Relaxed structures: amorphous Ga19Ge14Te67

A learned potential made each cell by melting and quenching, and DFT then relaxed it at 0 K.

A cell of the glass, with its volume free (Ga18Ge14Te65), relaxed in r2SCAN+rVV10:
97
Lattice="14.7654 0 0 0 14.7654 0 0 0 14.7654" pbc="T T T"
Te 4.736 8.082 0.271
Ge 0.999 13.747 0.322
Te 12.506 9.335 0.436
Ga 5.56 5.641 0.518
Te 14.474 4.624 0.571
Ga 6.65 13.557 0.618
Te 5.54 1.129 0.798
Te 3.605 3.965 0.966
Ge 0.319 9.117 1.042
Te 3.029 12.241 1.418
Te 11.165 5.661 2.042
Te 1.068 6.895 2.029
Ge 8.124 7.846 2.304
Te 12.203 0.518 2.478
Te 1.546 0.644 2.479
Te 7.1 5.461 2.597
Ga 0.379 3.023 2.73
Ge 14.316 13.529 2.828
Te 1.29 10.691 2.952
Te 7.124 12.421 2.97
Te 6.242 9.588 3.078
Te 8.373 0.487 3.429
Te 10.449 7.753 3.631
Te 10.819 11.604 3.793
Te 12.879 2.919 3.983
Te 2.485 3.868 4.102
Ge 10.597 14.141 4.24
Te 13.739 9.339 4.756
Te 5.676 2.959 4.907
Te 4.544 0.409 5.034
Te 3.755 6.501 5.243
Te 13.72 5.656 5.403
Ge 7.96 1.999 5.646
Te 14.376 13.677 5.599
Ga 6.665 9.21 5.728
Ga 12.668 11.556 5.679
Te 9.621 3.988 5.802
Te 2.315 12.708 6.028
Te 7.924 6.924 6.115
Ga 1.333 6.656 6.188
Te 1.628 2.415 6.346
Te 7.742 11.621 6.289
Te 1.123 9.265 6.499
Te 11.35 0.225 6.551
Ge 10.077 8.852 7.13
Te 4.517 8.469 7.244
Ga 14.543 4.02 7.251
Ga 5.341 14.698 7.481
Te 7.748 0.846 7.934
Te 5.405 12.069 7.86
Ge 9.877 13.134 7.982
Te 11.787 11.048 8.067
Ga 10.688 4.198 8.223
Ga 6.32 6.551 8.173
Te 12.767 2.628 8.518
Te 11.442 6.784 8.529
Te 1.479 5.586 8.606
Ga 2.066 13.456 8.564
Te 5.334 4.239 8.735
Te 8.122 9.752 8.874
Te 14.356 13.859 9.116
Te 3.465 0.853 9.174
Te 0.444 10.074 9.491
Ga 1 7.568 10.244
Te 9.188 3.498 10.299
Te 3.21 11.768 10.296
Te 7.497 7.467 10.459
Te 10.577 13.889 10.649
Ga 10.126 7.122 10.774
Ga 4.446 4.977 11.058
Te 3.634 7.605 11.063
Te 6.515 0.693 11.333
Ga 10.655 1.654 11.455
Ge 4.117 14.025 11.455
Te 10.682 9.552 11.607
Ga 14.694 14.63 11.553
Te 13.295 2.279 11.697
Te 2.225 3.722 11.729
Te 7.123 11.2 11.859
Ga 8.27 13.511 11.865
Te 14.075 6.662 12.025
Ge 14.582 10.652 12.025
Te 10.571 5.257 12.58
Ge 12.971 8.944 12.618
Te 6.498 4.742 12.907
Te 2.186 0.405 13.023
Te 13.507 12.761 13.08
Ge 2.751 7.4 13.539
Ga 6.787 2.151 13.55
Te 5.18 12.176 13.62
Te 1.828 9.931 13.699
Te 9.524 1.814 13.996
Ge 1.994 4.981 13.985
Te 13.767 1.804 14.431
Te 9.207 13.844 14.368
Ge 10.845 7.008 14.599
Te 8.761 8.61 14.659

A cell of the glass, with its volume free (Ga20Ge14Te69), relaxed in r2SCAN+rVV10:
103
Lattice="15.17 0 0 0 15.17 0 0 0 15.17" pbc="T T T"
Ge 14.441 4.277 0.242
Te 7.102 8.647 0.427
Te 14.882 10.23 0.471
Ge 14.396 13.747 0.591
Ga 3.319 13.816 0.562
Te 4.621 0.896 0.711
Te 9.625 1.161 0.849
Te 9.322 12.254 0.849
Te 13.956 1.217 1.193
Te 6.781 4.357 1.253
Te 5.172 12.189 1.688
Ge 10.678 6.197 1.765
Te 3.459 9.895 1.754
Ga 8.759 9.982 1.941
Ga 11.677 0.246 2.177
Te 12.469 12.906 2.325
Te 12.843 4.956 2.383
Ge 1.143 11.146 2.432
Te 1.406 13.795 2.369
Te 2.015 2.943 2.586
Te 11.013 8.714 2.649
Te 1.226 7.26 3.008
Ga 9.249 2.289 3.108
Te 8.739 4.946 3.133
Ge 2.397 5.145 3.966
Te 6.948 9.959 3.989
Te 4.828 5.851 4.275
Te 7.147 1.498 4.441
Te 11.356 1.529 4.522
Te 3.049 1.415 4.62
Te 0.409 10.769 4.941
Te 14.434 14.313 4.95
Ga 10.504 8.14 5.256
Ga 1.75 8.487 5.306
Te 9.703 13.117 5.301
Te 3.129 12.291 5.401
Te 7.875 7.881 5.518
Ga 9.155 0.49 5.734
Te 11.36 5.703 5.74
Ge 7.57 11.835 5.82
Ge 0.85 0.927 5.975
Te 14.562 3.086 6.222
Ge 1.441 4.653 6.233
Te 5.666 13.622 6.227
Te 11.712 10.024 6.511
Te 3.883 9.421 6.566
Te 7.456 4.479 6.731
Ga 4.942 5.284 6.799
Te 0.386 6.961 7.088
Te 12.813 14.167 7.188
Te 3.217 3.698 7.898
Ga 2.266 12.594 7.893
Te 9.751 1.36 8.148
Te 7.468 10.385 8.064
Te 0.127 11.116 8.209
Te 1.734 15.168 8.333
Te 10.797 5.983 8.468
Te 4.572 7.387 8.451
Ga 10.172 10.411 8.536
Ge 7.573 2.639 8.592
Ge 8.106 6.316 8.703
Ga 6.134 12.68 8.718
Te 5.332 1.262 8.778
Ga 2.023 7.177 9.182
Ga 14.405 14.723 9.218
Te 10.331 12.76 9.582
Te 3.917 11.917 9.808
Te 13.691 1.852 10.064
Te 7.043 14.699 10.187
Te 1.428 9.518 10.348
Ge 7.756 4.331 10.367
Te 10.744 8.516 10.412
Te 13.747 8.715 10.502
Te 1.22 5.25 10.826
Te 14.195 12.668 10.852
Te 5.158 4.676 11.075
Te 12.051 4.725 11.5
Te 7.706 7.777 11.521
Ga 14.057 6.365 11.633
Te 3.019 1.309 11.807
Ge 9.434 12.253 11.938
Ge 4.936 13.985 12.012
Te 6.873 11.629 12.349
Te 8.645 2.964 12.387
Ga 14.045 1.31 12.517
Te 3.078 8.586 12.815
Te 10.792 10.158 12.947
Te 10.152 14.556 12.888
Te 13.006 13.95 13.108
Ga 1.871 6.265 13.229
Te 5.955 6.324 13.237
Ge 4.786 2.799 13.261
Te 2.569 12.668 13.554
Ga 8.863 8.47 13.729
Te 12.523 3.123 13.805
Te 1.11 1.293 13.876
Ga 8.018 4.739 14.169
Te 14.613 6.758 14.209
Te 6.57 15.093 14.151
Te 10.289 6.213 14.34
Ga 2.105 10.296 14.543
Te 3.304 4.641 14.662
Ga 7.019 12.542 14.873

A cell of the glass, with its volume free (Ga18Ge14Te65), relaxed in r2SCAN+rVV10:
97
Lattice="14.7247 0 0 0 14.7247 0 0 0 14.7247" pbc="T T T"
Ge 8.464 2.059 0.037
Te 3.971 9.679 0.294
Te 7.553 12.613 0.365
Te 0.257 11.195 0.458
Te 3.445 14.277 0.556
Te 12.856 4.374 0.71
Te 11.441 11.114 0.971
Ge 1.319 1.099 1.081
Ge 8.77 5.69 1.13
Ge 5.161 3.613 1.249
Ga 12.774 7.06 1.197
Ga 9.588 9.35 1.28
Ge 10.014 13.201 1.338
Te 6.649 0.875 1.759
Te 4.665 6.283 2.069
Te 14.365 14.005 2.145
Te 0.459 7.587 2.327
Te 7.41 10.575 2.385
Te 9.636 3.518 2.511
Te 10.672 7.412 2.706
Ga 0.552 10.155 2.866
Te 0.332 3.447 3.08
Ge 2.573 5.234 3.326
Te 12.944 1.36 3.426
Te 7.002 3.142 3.395
Te 9.841 14.128 3.736
Te 2.927 10.782 3.965
Te 3.902 2.868 4.17
Te 13.568 11.495 4.411
Ga 8.38 12.071 4.447
Te 6.498 8.334 4.666
Te 13.077 4.533 4.813
Ge 5.469 5.719 4.769
Te 1.652 0.057 5.238
Te 6.002 12.652 5.311
Ga 1.217 12.207 5.439
Te 10.007 10.32 5.531
Te 2.987 6.517 5.669
Ga 13.849 0.935 5.896
Ge 4.094 9.029 5.859
Te 14.24 7.795 6.049
Te 10.016 1.897 6.645
Te 9.983 6.509 6.565
Ga 8.31 8.628 6.594
Ga 13.735 10.185 6.717
Te 7.203 1.971 6.956
Te 3.949 2.87 7.058
Te 14.052 3.257 7.074
Te 12.476 13.774 7.187
Ge 6.697 14.018 7.373
Ge 2.873 0.545 7.599
Ge 8.394 4.619 7.788
Te 5.936 5.739 7.799
Te 1.067 11.431 7.947
Te 11.609 10.262 8.29
Ga 10.36 0.232 8.607
Ga 11.356 7.547 8.561
Te 13.931 6.872 8.735
Te 3.298 8.996 8.769
Te 7.396 9.61 8.816
Te 4.497 13.67 8.827
Te 8.616 13.015 8.854
Ga 14.298 13.366 9.04
Ge 5.59 7.811 9.296
Te 0.9 0.962 9.383
Te 2.207 4.644 9.933
Te 7.556 1.798 9.994
Te 4.658 3.241 10.271
Te 13.697 9.543 10.252
Te 8.879 4.47 10.404
Te 9.953 7.38 10.724
Te 11.58 0.999 10.77
Te 13.371 4.697 11.152
Te 2.148 8.801 11.437
Te 13.823 12.347 11.497
Te 5.785 11.485 11.671
Ga 2.946 6.243 11.774
Te 5.586 6.928 11.828
Te 10.288 11.772 11.77
Te 2.015 12.53 11.794
Ga 1.969 0.501 11.853
Ga 11.801 6.437 12.282
Ge 10.13 14.303 12.37
Te 4.187 1.61 12.544
Ga 4.587 9.337 12.512
Te 7.606 0.271 12.578
Ga 8.047 10.934 12.97
Ga 14.692 4.179 13.332
Te 0 1.457 13.387
Te 12.955 8.321 13.67
Te 10.501 4.746 13.871
Te 8.316 8.524 13.877
Te 6.863 4.234 14.025
Te 2.107 5.474 14.166
Ge 1.229 8.386 14.455
Ga 2.644 11.943 14.463
Te 11.281 0.225 14.63

A cell of the glass, with its volume free (Ga20Ge14Te69), relaxed in r2SCAN+rVV10:
103
Lattice="15.2398 0 0 0 15.2398 0 0 0 15.2398" pbc="T T T"
Te 4.048 9.042 0.347
Te 7.962 9.056 0.62
Ge 0.776 5.178 0.652
Te 10.702 5.951 0.688
Te 0.496 10.748 1.131
Te 4.093 13.173 1.13
Ge 14.042 3.868 1.532
Ge 12.995 7.214 1.452
Te 11.973 9.604 1.625
Te 13.025 13.88 1.703
Ga 0.279 14.896 1.693
Ge 2.96 10.921 1.841
Ga 10.413 3.737 2.049
Te 2.526 6.651 2.017
Ge 5.975 8.275 1.965
Te 0.82 2.196 2.073
Ga 9.861 8.1 2.081
Ga 11.465 0.736 2.178
Te 6.474 5.81 2.621
Te 6.549 12.208 2.561
Te 8.861 0.127 2.739
Te 8.065 2.842 2.782
Te 12.245 2.775 3.74
Te 4.475 2.241 3.847
Te 13.789 6.55 3.848
Te 1.526 14.024 3.959
Te 10.274 11.571 4.278
Te 3.044 10.162 4.368
Te 9.402 7.216 4.457
Te 5.646 9.148 4.474
Te 2.66 6.02 4.828
Te 14.661 10.946 4.808
Ga 3.837 15.089 4.826
Ga 5.29 6.442 4.886
Te 5.804 13.265 5.028
Ge 11.828 7.808 5.133
Ga 8.101 14.709 5.27
Ga 2.654 3.453 5.405
Ge 12.201 10.265 5.472
Te 0.157 2.95 5.64
Ga 0.601 0.441 5.853
Te 10.377 2.271 5.883
Ga 5.87 2.854 6.114
Te 13.461 14.674 6.25
Te 9.599 13.019 6.587
Te 6.693 5.265 6.697
Te 0.483 8.343 6.774
Te 7.59 1.199 7.119
Ge 14.561 12.319 7.059
Te 2.883 0.127 7.392
Te 11.839 6.774 7.525
Ga 12.021 1.322 7.707
Te 3.715 2.862 7.745
Te 1.768 12.34 7.995
Te 3.849 9.339 8.149
Te 12.53 10.964 8.135
Te 1.176 5.972 8.195
Te 6.66 9.114 8.238
Ga 13.685 8.488 8.37
Te 10.032 9.071 8.783
Te 13.532 3.014 9.001
Te 5.207 12.956 8.999
Te 10.713 14.909 9.249
Ga 3.114 7.24 9.465
Te 9.513 4.822 9.979
Ga 6.736 11.193 10.033
Te 5.326 5.898 10.243
Te 6.357 1.557 10.292
Te 9.332 11.515 10.383
Ge 7.09 7.86 10.585
Ga 1.348 13.01 10.602
Ge 11.672 3.474 10.754
Ge 0.016 5.785 10.835
Ga 9.58 7.284 10.76
Te 13.923 13.077 10.8
Te 2.223 0.196 10.936
Te 13.901 8.122 10.892
Ga 4.753 14.749 10.883
Te 10.282 1.366 11.396
Te 1.943 7.549 11.937
Te 3.182 3.5 11.978
Te 2.499 11.274 12.157
Te 6.22 9.741 12.263
Ge 5.712 2.59 12.519
Ge 3.925 5.93 12.49
Te 12.752 4.756 12.773
Ga 8.901 10.347 12.767
Te 10.342 8.202 13.008
Te 5.941 13.863 13.021
Te 7.286 4.642 13.131
Te 14.164 0.735 13.21
Te 13.621 11.798 13.232
Te 10.127 14.102 13.476
Ga 0.938 11.944 14.085
Ga 12.625 14.114 14.214
Te 5.606 0.906 14.515
Ge 13.293 2.806 14.528
Te 1.877 3.052 14.659
Te 5.272 5.696 14.709
Te 14.726 7.136 14.692
Te 9.156 11.905 14.868
Te 1.767 14.336 14.859
Te 10.788 2.084 15.195

A cell of the glass, with its volume free (Ga18Ge14Te65), relaxed in r2SCAN+rVV10:
97
Lattice="14.8493 0 0 0 14.8493 0 0 0 14.8493" pbc="T T T"
Ga 7.96 3.482 0.037
Te 7.823 6.285 0.137
Te 4.107 8.89 0.315
Ga 0.946 11.962 0.373
Te 5.7 13.273 0.944
Ge 5.9 1.13 1.134
Te 14.373 9.853 1.085
Te 14.534 2.185 1.244
Ga 1.925 0.715 1.272
Ga 8.794 10.242 1.49
Ge 5.944 7.521 1.625
Te 9.603 12.702 1.9
Te 1.227 6.236 2.135
Te 8.098 2.055 2.182
Ga 9.355 6.209 2.276
Te 10.705 8.52 2.263
Te 2.025 13.181 2.377
Te 3.832 2.013 2.455
Te 11.297 4.489 2.46
Te 12.912 14.169 2.735
Te 5.328 5.475 3.099
Te 6.907 9.493 3.198
Ge 12.756 11.528 3.221
Te 0.66 3.877 3.635
Ge 0.278 8.473 3.675
Ga 3.138 6.65 3.966
Te 2.809 9.149 4.309
Te 8.097 5.668 4.543
Ge 9.444 8.857 4.706
Te 10.363 11.496 4.891
Te 0.086 11.595 4.851
Te 6.396 13.074 4.88
Ge 12.774 0.07 5.184
Te 10.907 5.05 5.203
Te 6.405 0.969 5.272
Te 10.471 1.237 5.278
Te 0.148 1.433 5.804
Ge 11.646 7.672 5.835
Te 2.042 5.156 5.915
Te 4.184 3.23 6.095
Te 14.3 7.317 6.339
Ge 8.388 12.247 6.481
Te 2.594 13.905 6.634
Te 13.64 10.019 6.832
Te 4.707 12.132 7.13
Te 5.452 7.087 7.217
Te 7.378 9.952 7.385
Te 12.533 13.384 7.363
Ga 10.595 0.397 7.713
Ga 7.118 1.168 7.76
Ga 3.185 1.334 7.774
Te 8.154 3.602 7.805
Ga 5.659 4.618 7.888
Te 13.13 4.389 8.178
Ge 14.364 2.135 8.285
Te 10.778 7.573 8.414
Te 8.479 13.907 8.613
Te 2.272 6.19 9.126
Te 5.156 1.139 9.531
Ga 4.331 7.75 9.495
Te 3.713 10.357 9.545
Ge 13.563 14.755 9.471
Te 1.685 2.449 9.573
Te 10.973 2.092 9.687
Te 0.003 9.483 9.654
Te 8.075 10.129 10.049
Ga 12.629 8.058 10.197
Te 0.941 13.509 10.404
Ga 7.958 3.52 10.495
Te 5.199 3.883 10.451
Te 11.829 13.195 10.766
Te 13.304 5.441 11.078
Te 8.825 1.132 11.212
Ge 5.71 10.636 11.183
Ge 1.098 5.98 11.395
Te 5.892 6.944 11.453
Te 9.464 5.285 11.72
Ge 13.879 11.637 11.678
Te 5.98 13.224 11.744
Te 13.802 2.106 12.174
Te 1.173 8.466 12.163
Te 11.759 9.242 12.389
Ge 0.401 14.847 12.62
Ga 5.661 9.031 13.104
Te 2.373 4.702 13.252
Te 2.57 11.37 13.271
Te 2.742 0.796 13.526
Te 6.026 2.244 13.629
Te 10.271 3.536 13.724
Ga 13.862 8.429 13.729
Ga 4.103 13.371 13.665
Te 8.102 10.022 13.757
Ga 7.498 12.65 13.863
Ga 0.074 3.775 14.009
Te 13.165 5.872 14.082
Te 9.768 13.755 14.131
Te 13.827 13.349 14.169

A cell of the glass, with its volume free (Ga20Ge14Te69), relaxed in r2SCAN+rVV10:
103
Lattice="15.0634 0 0 0 15.0634 0 0 0 15.0634" pbc="T T T"
Te 10.455 4.721 0.132
Ga 12.79 0.054 0.435
Te 8.894 0.793 0.438
Te 0.907 9.782 0.408
Te 5.643 12.639 0.424
Te 14.872 13.423 0.491
Ga 12.169 6.577 0.563
Ge 1.314 0.688 0.742
Te 14.132 2.269 1.136
Te 3.315 6.746 1.202
Te 4.226 2.479 1.392
Te 14.642 5.96 1.424
Te 7.226 5.45 1.749
Te 6.078 8.277 1.766
Ga 11.574 10.62 1.774
Te 10.795 14.464 2
Te 3.68 11.562 2.091
Te 9.187 11.63 2.144
Ge 4.721 4.853 2.304
Te 8.464 2.746 2.396
Te 11.54 8.12 2.641
Ga 6.134 1.705 2.965
Te 6.47 14.239 3.135
Ge 14.192 8.022 3.285
Te 13.079 12.144 3.323
Te 8.278 9.277 3.372
Te 2.001 0.357 3.637
Te 2.474 8.091 3.58
Ga 3.992 13.597 3.771
Ga 4.937 8.757 4.173
Te 13.031 2.315 4.8
Ge 4.483 4.89 4.778
Te 10.048 5.312 4.874
Ge 14.045 10.196 4.913
Te 1.612 10.767 4.86
Te 6.334 10.798 5.059
Te 6.087 2.873 5.32
Te 13.709 6.569 5.47
Te 6.121 6.789 5.549
Te 0.423 13.923 5.627
Te 9.221 1.096 5.871
Ga 10.838 3.166 6.095
Te 2.263 4.432 6.11
Te 4.264 12.651 6.275
Ge 13.333 0.33 6.436
Te 10.224 11.953 6.368
Te 3.753 1.455 6.624
Ge 0.99 6.709 6.634
Ge 10.945 14.48 6.825
Te 9.67 7.169 6.89
Te 6.608 14.24 7.026
Te 2.574 8.785 7.227
Ge 14.167 3.719 7.273
Te 14.007 11.655 7.689
Ge 1.641 0.146 7.794
Ga 5.942 6.798 8.212
Te 6.943 4.307 8.43
Ge 8.359 12.464 8.399
Te 11.689 3.675 8.553
Te 14.423 1.245 8.756
Ga 4.903 2.425 8.829
Ga 11.604 11.854 8.768
Ga 11.148 6.258 8.851
Te 0.1 5.818 9.029
Te 3.524 6.874 9.226
Te 7.252 8.801 9.239
Te 5.177 10.667 9.187
Te 10.412 14.199 9.403
Te 13.194 7.764 9.489
Te 2.535 13.498 9.566
Te 6.125 0.366 9.902
Ga 0.458 11.981 9.853
Te 2.882 3.372 10.072
Te 10.744 9.957 10.293
Ga 3.715 9.111 10.624
Ga 7.825 4.611 10.847
Te 1.149 9.643 11.023
Te 9.682 6.465 11.11
Te 13.734 13.008 11.381
Te 6.894 12.337 11.642
Te 9.208 2.528 11.72
Ga 4.203 3.481 12.276
Te 13.389 4.65 12.252
Ga 10.81 4.497 12.618
Te 1.689 6.479 12.578
Te 5.499 1.19 12.693
Te 6.12 5.265 12.733
Te 1.167 1.326 12.75
Ga 10.159 10.788 12.788
Te 9.24 13.255 12.837
Ge 0.481 13.882 13.033
Te 12.066 0.604 13.088
Te 2.965 12.948 13.061
Te 4.425 8.9 13.187
Te 12.73 7.92 13.381
Ga 2.216 10.475 13.354
Ga 13.926 2.397 13.515
Ge 6.402 10.671 13.635
Ge 7.401 2.898 13.766
Te 8.465 9.112 13.891
Te 2.409 4.27 14.087
Te 12.425 10.637 14.244
Ga 0.177 7.553 14.445
